Relaxed structures from a DFT study of interstitial F in amorphous In-Zn oxide (In:Zn = 1:2)

They can include metastable forms and reference structures, such as a clean host or a free molecule. Learned potentials proposed many of the starting structures, and made any amorphous part.

A periodic cell (FIn24O84Zn48, charge -1), relaxed in r2SCAN:
157
Lattice="12.4829 0 0 0 12.4829 0 0 0 12.4829" pbc="T T T"
In 4.829 7.943 0.239
O 12.001 11.882 0.277
O 11.716 8.386 0.604
In 8.193 9.014 0.624
O 9.22 0.944 0.714
O 11.598 3.001 0.675
O 2.275 4.571 0.651
O 8.854 6.881 0.798
O 7.403 11.098 0.785
Zn 5.503 11.45 0.754
Zn 11.212 1.073 0.854
O 8.046 3.885 0.915
O 2.793 7.802 0.916
O 2.177 1.624 1.009
O 2.191 10.805 0.956
O 5.03 2.826 1.152
O 5.628 6.079 1.165
Zn 9.935 3.768 1.294
Zn 4.188 4.609 1.386
O 11.069 5.553 1.355
In 0.416 4.576 1.608
O 5.109 9.648 1.662
Zn 3.76 1.646 2.133
In 0.475 11.462 2.109
Zn 6.689 3.186 2.157
Zn 12.254 7.958 2.339
In 8.185 12.297 2.323
O 4.725 12.419 2.425
O 12.155 0.859 2.645
O 8.376 8.944 2.698
In 3.473 10.644 2.687
In 9.435 6.245 2.805
O 0.909 6.464 2.776
Zn 2.7 7.31 2.791
O 7.395 1.571 3.145
O 3.64 5.615 3.082
Zn 6.514 9.471 3.126
O 9.86 11.488 3.126
O 9.658 4.096 3.194
Zn 5.622 6.131 3.178
O 12.296 9.773 3.216
Zn 1.188 1.789 3.378
O 0.585 3.765 3.497
O 1.981 11.832 3.542
O 6.149 4.34 3.585
O 10.827 7.53 3.704
O 3.032 2.412 3.789
In 10.124 9.564 3.787
O 2.899 8.941 3.896
O 6.843 11.285 3.924
Zn 10.897 0.308 4.017
Zn 5.795 0.553 3.97
O 5.709 7.888 3.979
Zn 8.701 2.65 4.134
Zn 11.274 3.672 4.255
In 2.622 4.402 4.402
Zn 0.136 6.086 4.499
O 8.411 6.341 4.556
Zn 1.081 9.281 4.667
O 10.463 2.017 4.837
Zn 6.983 7.31 5.346
Zn 4.331 8.483 5.285
Zn 1.323 12.052 5.344
O 1.074 1.548 5.469
O 5.348 1.611 5.513
In 5.908 3.741 5.526
O 11.013 5.177 5.538
O 0.407 7.718 5.644
O 11.706 11.987 5.581
Zn 10.934 7.464 5.832
Zn 7.07 10.85 5.773
O 7.948 3.172 5.856
O 1.341 5.176 5.856
O 10.277 9.413 5.894
In 3.115 1.83 5.986
O 3.853 3.867 6.084
In 8.827 5.144 6.25
O 3.828 6.954 6.319
O 7.207 9.02 6.262
O 1.188 10.343 6.303
O 6.639 5.621 6.421
O 3.355 12.285 6.352
In 11.713 1.388 6.525
O 4.755 9.888 6.601
Zn 11.698 10.508 6.811
Zn 5.204 0.109 6.912
Zn 8.124 1.574 6.983
Zn 12.248 4.85 7.031
In 1.864 6.939 6.993
O 7.16 12.291 7.04
Zn 8.884 8.745 7.117
O 9.624 6.952 7.199
In 2.945 10.429 7.4
Zn 5.186 6.207 7.547
O 9.91 1.23 7.608
O 12.023 3.134 7.744
Zn 3.189 4.125 7.993
Zn 6.081 9.416 8.044
O 2.536 2.303 8.118
O 9.259 4.481 8.275
O 12.288 6.412 8.331
O 12.44 0.244 8.426
O 2.083 8.594 8.408
O 5.04 4.493 8.645
O 5.105 0.973 8.702
Zn 10.19 2.885 8.694
O 2.501 5.764 8.681
O 11.52 10.076 8.709
O 7.564 2.219 8.811
Zn 5.729 2.767 8.752
O 5.419 7.667 8.87
O 8.129 8.943 8.89
In 10.121 6.244 9.144
Zn 10.566 0.332 9.231
O 2.912 11.38 9.232
In 0.709 2.151 9.251
In 7.025 0.12 9.373
O 6.014 10.78 9.441
Zn 3.38 1.065 9.547
In 0.183 8.363 9.502
Zn 7.842 4.208 9.665
In 3.432 7.507 9.737
In 9.688 9.831 9.849
In 0.901 11.522 9.821
Zn 0.814 5.456 9.87
O 9.047 11.89 9.943
Zn 7.066 7.656 9.96
O 11.201 1.964 10.142
O 8.251 6.145 10.34
O 10.688 7.971 10.303
Zn 4.412 10.827 10.462
Zn 4.695 4.509 10.647
O 1.72 0.789 10.706
O 0.993 3.69 10.658
O 11.265 5.363 10.762
O 1.376 7.136 10.823
O 3.912 2.692 10.863
F 9.247 3.431 11.015
O 0.614 9.873 11.003
O 6.543 4.08 11.121
O 3.792 9.103 11.168
Zn 11.469 3.505 11.284
O 4.114 6.226 11.302
O 6.958 0.919 11.426
Zn 5.198 1.685 11.913
O 6.763 8.057 11.897
O 9.562 10.097 11.942
Zn 8.636 12.031 11.909
O 4.372 12.241 11.9
Zn 2.247 2.86 11.962
Zn 7.977 2.387 12.109
Zn 2.334 6.264 12.247
In 10.744 6.821 12.166
Zn 2.07 9.258 12.204
In 7.309 5.672 12.32
Zn 11.518 10.11 12.322
Zn 2.462 0.035 12.44

A periodic cell (FIn24O84Zn48, charge -1), relaxed in HSE06:
157
Lattice="12.4829 0 0 0 12.4829 0 0 0 12.4829" pbc="T T T"
In 4.828 7.944 0.222
O 11.98 11.854 0.323
O 2.247 4.589 0.644
O 11.709 8.365 0.583
In 8.192 9.007 0.625
O 9.226 0.917 0.724
O 11.595 3.004 0.682
O 8.845 6.865 0.816
O 7.404 11.097 0.801
Zn 5.498 11.45 0.769
Zn 11.224 1.069 0.874
O 8.038 3.869 0.91
O 2.807 7.814 0.905
O 2.183 1.627 0.981
O 2.19 10.812 0.954
O 5.018 2.823 1.162
O 5.618 6.078 1.151
Zn 9.932 3.784 1.297
Zn 4.171 4.606 1.38
O 11.067 5.554 1.354
In 0.406 4.585 1.614
O 5.1 9.644 1.659
Zn 3.736 1.641 2.135
In 0.485 11.456 2.118
Zn 6.678 3.183 2.16
Zn 12.229 7.956 2.326
In 8.185 12.284 2.333
O 4.704 12.411 2.433
O 12.165 0.844 2.662
O 8.379 8.966 2.683
In 3.465 10.631 2.674
In 9.439 6.237 2.815
O 0.901 6.472 2.764
Zn 2.693 7.304 2.773
O 7.406 1.562 3.14
O 3.626 5.603 3.081
Zn 6.51 9.471 3.118
O 9.648 4.101 3.195
Zn 5.606 6.129 3.162
O 12.282 9.773 3.207
O 9.823 11.493 3.194
Zn 1.154 1.815 3.419
O 0.57 3.789 3.5
O 6.151 4.344 3.589
O 1.977 11.782 3.552
O 10.812 7.537 3.688
O 3.009 2.416 3.793
In 10.121 9.561 3.783
O 2.9 8.934 3.88
O 6.833 11.283 3.927
Zn 10.91 0.299 4.037
Zn 5.797 0.548 3.965
O 5.718 7.88 3.979
Zn 8.701 2.648 4.145
Zn 11.255 3.683 4.266
In 2.629 4.398 4.407
Zn 0.162 6.088 4.498
O 8.433 6.346 4.57
Zn 1.083 9.277 4.656
O 10.47 2.017 4.843
Zn 6.995 7.317 5.341
Zn 4.325 8.471 5.275
Zn 1.331 12.051 5.352
O 1.077 1.545 5.484
O 5.344 1.619 5.506
In 5.911 3.744 5.518
O 11.017 5.195 5.536
O 0.409 7.712 5.645
O 11.717 11.992 5.604
Zn 10.923 7.449 5.815
Zn 7.098 10.862 5.771
O 7.946 3.186 5.862
O 1.359 5.179 5.851
O 10.275 9.4 5.881
In 3.116 1.828 5.983
O 3.859 3.855 6.068
In 8.813 5.155 6.266
O 3.819 6.953 6.321
O 7.21 9.031 6.269
O 1.197 10.334 6.298
O 6.636 5.62 6.411
O 3.359 12.296 6.362
In 11.714 1.383 6.531
O 4.736 9.87 6.6
Zn 11.701 10.486 6.803
Zn 5.207 0.138 6.929
Zn 8.124 1.586 7.001
Zn 12.254 4.856 7.022
In 1.866 6.944 6.992
O 7.16 12.301 7.039
Zn 8.885 8.732 7.119
O 9.625 6.944 7.209
In 2.946 10.428 7.386
Zn 5.185 6.207 7.546
O 9.917 1.243 7.607
O 12.041 3.129 7.725
Zn 3.189 4.128 7.977
Zn 6.072 9.41 8.038
O 2.528 2.305 8.111
O 9.265 4.494 8.282
O 12.28 6.405 8.335
O 12.434 0.239 8.443
O 2.075 8.588 8.404
O 5.033 4.483 8.628
O 5.112 0.972 8.723
Zn 10.214 2.901 8.671
O 2.502 5.771 8.669
O 11.507 10.054 8.703
O 7.567 2.214 8.827
Zn 5.737 2.766 8.796
O 5.419 7.661 8.877
O 8.146 8.937 8.899
Zn 10.555 0.351 9.237
In 0.708 2.147 9.244
In 10.128 6.251 9.15
O 2.913 11.361 9.213
In 7.029 0.121 9.38
O 6.025 10.789 9.427
Zn 3.378 1.089 9.541
In 0.182 8.364 9.504
Zn 7.871 4.215 9.693
In 3.425 7.516 9.727
In 9.694 9.825 9.848
In 0.922 11.52 9.798
Zn 0.815 5.464 9.863
O 9.051 11.88 9.949
Zn 7.075 7.659 9.97
O 11.209 1.983 10.128
O 10.697 7.969 10.304
O 8.275 6.157 10.367
Zn 4.421 10.834 10.446
O 0.994 3.688 10.637
Zn 4.696 4.537 10.625
O 1.722 0.778 10.684
O 11.258 5.369 10.771
O 1.377 7.145 10.807
O 3.922 2.707 10.857
F 9.251 3.42 11.034
O 0.615 9.891 10.986
O 6.535 4.12 11.107
O 3.8 9.103 11.155
Zn 11.489 3.508 11.287
O 4.103 6.245 11.29
O 6.963 0.921 11.425
Zn 5.2 1.693 11.913
O 6.763 8.063 11.912
O 9.55 10.073 11.935
Zn 8.631 12.006 11.915
O 4.383 12.239 11.894
Zn 2.253 2.877 11.951
Zn 8.031 2.339 12.137
Zn 2.335 6.285 12.24
In 10.721 6.813 12.164
Zn 2.085 9.276 12.188
In 7.309 5.66 12.33
Zn 11.515 10.094 12.313
Zn 2.476 0.04 12.426

A periodic cell (In24O84Zn48), relaxed in r2SCAN:
156
Lattice="12.4829 0 0 0 12.4829 0 0 0 12.4829" pbc="T T T"
Zn 2.563 0.025 0.059
O 12.191 11.887 0.208
In 4.867 7.921 0.285
O 11.679 2.934 0.622
O 8.175 3.808 0.646
O 2.333 4.505 0.626
In 8.266 9.037 0.63
O 11.748 8.361 0.677
O 8.917 6.88 0.759
O 7.435 11.096 0.798
Zn 5.535 11.416 0.797
O 9.375 0.795 0.865
Zn 11.296 1.012 0.916
O 2.832 7.738 0.941
O 2.269 10.783 1.025
O 2.217 1.607 1.082
O 5.101 2.793 1.131
O 5.714 6.039 1.131
Zn 9.988 3.643 1.238
O 11.132 5.501 1.33
Zn 4.253 4.564 1.402
In 0.468 4.508 1.587
O 5.116 9.63 1.69
Zn 6.857 3.13 1.992
In 0.55 11.426 2.147
Zn 3.818 1.676 2.175
Zn 12.328 7.902 2.39
In 8.269 12.24 2.369
O 4.729 12.412 2.434
O 12.187 0.778 2.719
In 9.511 6.188 2.749
O 8.414 8.923 2.703
O 0.963 6.39 2.82
Zn 2.75 7.255 2.821
In 3.519 10.642 2.775
O 7.422 1.537 3.114
O 9.676 4.027 3.121
O 3.711 5.558 3.089
Zn 6.537 9.42 3.102
Zn 5.721 6.069 3.156
O 12.323 9.742 3.235
Zn 1.21 1.746 3.449
O 9.844 11.45 3.371
O 0.609 3.71 3.486
O 6.247 4.253 3.471
O 10.872 7.46 3.742
O 1.994 11.795 3.65
O 3.05 2.393 3.838
In 10.163 9.489 3.804
Zn 5.84 0.541 3.947
O 2.904 8.907 3.895
O 6.839 11.245 3.892
O 5.71 7.843 3.962
Zn 8.724 2.602 4.109
Zn 10.972 0.248 4.151
Zn 11.293 3.617 4.207
In 2.624 4.399 4.414
O 8.388 6.28 4.445
Zn 0.122 6.033 4.526
Zn 1.117 9.275 4.701
O 10.476 1.997 4.863
Zn 7.031 7.304 5.293
Zn 4.318 8.456 5.269
In 5.955 3.694 5.427
O 5.37 1.549 5.523
O 11.012 5.075 5.544
Zn 1.316 12.089 5.457
O 1.059 1.606 5.592
O 0.451 7.678 5.649
Zn 7.14 10.788 5.7
O 7.965 3.121 5.834
O 11.733 12.078 5.815
O 1.331 5.104 5.896
Zn 11.014 7.499 5.896
O 10.314 9.418 5.931
In 3.151 1.829 5.998
O 3.934 3.869 6.069
In 8.854 5.139 6.151
O 3.786 6.918 6.287
O 7.187 8.974 6.279
O 1.164 10.316 6.341
O 6.648 5.606 6.356
O 3.278 12.291 6.464
In 11.624 1.512 6.645
O 4.654 9.88 6.587
Zn 5.172 0.009 6.897
Zn 8.032 1.427 6.861
Zn 11.701 10.497 6.891
In 1.846 6.873 7.036
O 7.124 12.164 7.018
Zn 12.22 4.777 7.064
Zn 8.895 8.763 7.133
O 9.652 6.961 7.152
Zn 5.211 6.285 7.434
In 2.876 10.408 7.497
O 9.819 1.273 7.659
O 11.946 3.152 7.963
Zn 3.375 4.171 7.952
Zn 6.007 9.408 7.953
O 2.689 2.348 8.141
O 8.957 4.637 8.236
O 12.312 6.369 8.343
O 2.111 8.524 8.445
O 5.095 0.863 8.716
O 7.515 2.044 8.724
Zn 9.388 2.883 8.729
O 5.294 4.515 8.664
O 2.562 5.693 8.722
O 5.432 7.657 8.84
O 11.648 10.145 8.809
Zn 5.714 2.655 8.85
O 8.221 9.074 8.894
O 12.207 0.498 8.984
In 10.069 6.272 9.127
In 0.895 2.241 9.194
Zn 7.253 4.918 9.212
O 2.77 11.366 9.335
O 5.941 10.669 9.439
In 7.001 12.469 9.371
Zn 10.339 0.646 9.476
Zn 3.412 0.947 9.588
In 0.241 8.368 9.557
In 3.47 7.452 9.757
Zn 0.791 5.407 9.855
In 9.797 9.888 9.893
Zn 7.039 7.974 10.002
O 9.002 11.88 10.015
In 0.791 11.613 10.127
O 8.141 6.349 10.256
O 10.738 7.962 10.294
Zn 4.352 10.774 10.486
O 9.897 2.357 10.564
O 0.845 3.644 10.707
Zn 4.754 4.465 10.729
O 1.818 0.906 10.799
O 11.054 5.3 10.751
O 3.99 2.69 10.87
O 1.344 7.024 10.853
O 6.714 4.107 10.953
O 0.67 9.808 11.102
Zn 11.364 3.454 11.229
O 3.8 9.037 11.195
O 4.176 6.188 11.312
O 7.02 0.968 11.375
Zn 8.079 2.613 11.478
Zn 5.265 1.633 11.944
O 6.779 8.138 11.938
O 4.425 12.206 11.905
Zn 2.261 2.782 11.965
O 9.656 10.102 11.985
Zn 8.613 12.148 11.961
In 10.829 6.816 12.165
In 7.39 5.709 12.253
Zn 2.38 6.218 12.258
Zn 2.121 9.227 12.289
Zn 11.573 10.093 12.41
